Relaxed structures: P63mc PbI2(0001) [4H polytype] on F-43m CdTe(111)B

4 cells of PbI2(0001) on 4 of CdTe(111)B, with [2-1-10] along [10-1]; the film is strained by +1.0% and +1.0% in the plane and −1.1% along its normal. The learned potential PET-MAD placed the film on the substrate, for up to three pairs of terminations. DFT then relaxed up to 6 Å on each side of the interface, with the rest of the substrate held and the rest of the film rigid, and the same atoms of each slab alone.

The interface (24 Cd, 32 I, 16 Pb and 24 Te atoms), relaxed in r2SCAN+rVV10:
96
Lattice="9.2304 0 0 4.6152 7.9938 0 0 0 60.48" pbc="T T F"
Te 2.317 1.34 6.733
Te 6.928 1.641 6.707
Cd 11.536 4.221 6.685
Te 4.873 5.19 6.702
Te 8.969 5.186 6.698
Cd 9.428 7.893 6.684
Cd 13.668 7.9 6.684
Cd 6.924 1.347 9.531
Cd 4.63 5.322 9.527
Cd 9.219 5.322 9.524
Cd 2.31 1.333 9.577
Te 4.615 2.665 10.499
Te 9.23 2.665 10.499
Te 6.923 6.662 10.499
Te 11.538 6.662 10.499
Cd 4.615 2.665 13.325
Cd 9.23 2.665 13.325
Cd 6.923 6.662 13.325
Cd 11.538 6.662 13.325
Te 0 0 14.268
Te 4.615 0 14.268
Te 2.308 3.997 14.268
Te 6.923 3.997 14.268
Cd 0 0 17.094
Cd 4.615 0 17.094
Cd 2.308 3.997 17.094
Cd 6.923 3.997 17.094
Te 2.308 1.332 18.036
Te 6.923 1.332 18.036
Te 4.615 5.329 18.036
Te 9.23 5.329 18.036
Cd 2.308 1.332 20.862
Cd 6.923 1.332 20.862
Cd 4.615 5.329 20.862
Cd 9.23 5.329 20.862
Te 4.609 2.663 21.747
Te 9.231 2.664 21.744
Te 11.535 6.654 21.746
Te 6.92 6.658 21.929
Cd 4.453 2.729 24.543
Cd 9.363 2.724 24.541
Cd 11.532 6.456 24.539
Cd 6.928 6.64 24.795
Te 4.703 0.028 25.585
Te 9.134 0.017 25.567
Te 6.906 3.872 25.576
Te 2.29 3.966 25.799
Cd 6.929 1.309 26.827
I 4.634 2.573 29.083
I 9.159 2.566 29.081
I 6.901 6.59 29.087
I 11.518 6.641 29.082
Pb 2.282 3.928 30.915
Pb 6.896 3.938 30.942
Pb 4.601 7.913 30.941
Pb 9.199 7.918 30.937
I 2.284 1.308 32.782
I 6.9 1.259 32.787
I 4.541 5.228 32.785
I 9.246 5.233 32.783
I 4.588 2.577 36.079
I 9.204 2.577 36.079
I 6.896 6.574 36.079
I 11.511 6.574 36.079
Pb 2.28 1.245 37.936
Pb 6.896 1.245 37.936
Pb 4.588 5.242 37.936
Pb 9.203 5.242 37.936
I 2.28 3.909 39.792
I 6.896 3.909 39.792
I 4.588 7.906 39.792
I 9.203 7.906 39.792
I 4.59 2.577 43.062
I 9.205 2.577 43.062
I 6.898 6.574 43.062
I 11.513 6.574 43.062
Pb 2.282 3.909 44.919
Pb 6.897 3.909 44.919
Pb 4.59 7.906 44.919
Pb 9.205 7.906 44.919
I 2.282 1.244 46.774
I 6.898 1.244 46.774
I 4.59 5.241 46.774
I 9.205 5.241 46.774
I 4.589 2.58 50.086
I 9.204 2.58 50.086
I 6.896 6.577 50.086
I 11.512 6.577 50.086
Pb 2.284 1.249 51.936
Pb 6.899 1.249 51.936
Pb 4.591 5.245 51.936
Pb 9.207 5.245 51.936
I 2.282 3.912 53.797
I 6.897 3.912 53.797
I 4.59 7.909 53.797
I 9.205 7.909 53.797

The strained slab of P63mc PbI2(0001) [4H polytype] alone (32 I and 16 Pb atoms), relaxed in r2SCAN+rVV10:
48
Lattice="9.2304 0 0 4.6152 7.9938 0 0 0 38.4" pbc="T T F"
I 4.583 2.548 6.832
I 9.199 2.548 6.832
I 6.891 6.545 6.832
I 11.506 6.545 6.832
Pb 2.276 3.882 8.694
Pb 6.891 3.882 8.694
Pb 4.583 7.879 8.694
Pb 9.198 7.879 8.694
I 2.275 1.217 10.547
I 6.89 1.217 10.547
I 4.583 5.214 10.547
I 9.198 5.214 10.547
I 4.583 2.549 13.85
I 9.198 2.549 13.85
I 6.891 6.546 13.85
I 11.506 6.546 13.85
Pb 2.275 1.217 15.707
Pb 6.891 1.217 15.707
Pb 4.583 5.214 15.707
Pb 9.198 5.214 15.707
I 2.275 3.882 17.562
I 6.891 3.882 17.562
I 4.583 7.879 17.562
I 9.198 7.879 17.562
I 4.585 2.549 20.833
I 9.2 2.549 20.833
I 6.892 6.546 20.833
I 11.508 6.546 20.833
Pb 2.277 3.881 22.69
Pb 6.892 3.881 22.69
Pb 4.584 7.878 22.69
Pb 9.2 7.878 22.69
I 2.277 1.216 24.545
I 6.893 1.216 24.545
I 4.585 5.213 24.545
I 9.2 5.213 24.545
I 4.584 2.552 27.856
I 9.199 2.552 27.856
I 6.891 6.549 27.856
I 11.507 6.549 27.856
Pb 2.279 1.221 29.707
Pb 6.894 1.221 29.707
Pb 4.586 5.218 29.707
Pb 9.201 5.218 29.707
I 2.277 3.884 31.567
I 6.892 3.884 31.567
I 4.585 7.881 31.567
I 9.2 7.881 31.567

The interface (24 Cd, 32 I, 16 Pb and 24 Te atoms), relaxed in r2SCAN+rVV10:
96
Lattice="9.2304 0 0 4.6152 7.9938 0 0 0 64" pbc="T T F"
Te 2.314 3.997 7.056
Cd 2.31 1.56 8.744
Cd 4.422 5.212 8.751
Cd 9.438 5.22 8.753
Te 6.926 6.665 9.408
Cd 6.931 1.343 9.86
Te 4.593 2.676 10.07
Te 9.264 2.684 10.069
Te 11.545 6.642 10.067
Cd 4.615 2.665 12.84
Cd 9.23 2.665 12.84
Cd 6.923 6.662 12.84
Cd 11.538 6.662 12.84
Te 0 0 13.782
Te 4.615 0 13.782
Te 2.308 3.997 13.782
Te 6.923 3.997 13.782
Cd 0 0 16.608
Cd 4.615 0 16.608
Cd 2.308 3.997 16.608
Cd 6.923 3.997 16.608
Te 2.308 1.332 17.55
Te 6.923 1.332 17.55
Te 4.615 5.329 17.55
Te 9.23 5.329 17.55
Cd 2.308 1.332 20.377
Cd 6.923 1.332 20.377
Cd 4.615 5.329 20.377
Cd 9.23 5.329 20.377
Te 4.615 2.665 21.319
Te 9.23 2.665 21.319
Te 6.923 6.662 21.319
Te 11.538 6.662 21.319
Cd 4.612 2.669 24.148
Cd 9.201 2.667 24.146
Cd 6.912 6.64 24.146
Cd 11.528 6.658 24.132
Te 6.907 3.991 25.045
Te 4.592 0 25.09
Te 9.228 0.001 25.094
Te 11.518 3.981 25.093
Cd 11.504 4.578 27.843
Cd 9.709 7.697 27.842
Cd 13.311 7.692 27.84
Cd 6.893 3.99 27.856
Te 4.648 5.282 29.048
Te 9.131 5.289 29.049
Te 6.898 1.402 29.053
I 4.522 2.631 32.217
I 9.227 2.635 32.218
I 6.872 6.707 32.215
I 11.489 6.656 32.207
Pb 6.876 1.319 34.038
Pb 4.563 5.327 34.035
Pb 9.188 5.329 34.038
Pb 2.263 1.323 34.122
I 6.872 3.992 35.886
I 11.489 4.028 35.912
I 9.214 7.967 35.918
I 13.766 7.969 35.918
I 4.558 2.658 39.226
I 9.173 2.658 39.226
I 6.865 6.655 39.226
I 11.48 6.655 39.226
Pb 6.865 3.99 41.083
Pb 11.48 3.99 41.083
Pb 9.173 7.987 41.083
Pb 13.788 7.987 41.083
I 2.25 1.326 42.938
I 6.865 1.326 42.938
I 4.558 5.323 42.938
I 9.173 5.323 42.938
I 4.559 2.659 46.209
I 9.175 2.659 46.209
I 6.867 6.656 46.209
I 11.482 6.656 46.209
Pb 2.251 1.326 48.066
Pb 6.867 1.326 48.066
Pb 4.559 5.323 48.066
Pb 9.174 5.323 48.066
I 6.867 3.991 49.921
I 11.482 3.991 49.921
I 9.175 7.988 49.921
I 13.79 7.988 49.921
I 4.558 2.656 53.233
I 9.173 2.656 53.233
I 6.866 6.653 53.233
I 11.481 6.653 53.233
Pb 6.868 3.987 55.083
Pb 11.484 3.987 55.083
Pb 9.176 7.984 55.083
Pb 13.791 7.984 55.083
I 2.252 1.323 56.944
I 6.867 1.323 56.944
I 4.559 5.32 56.944
I 9.174 5.32 56.944
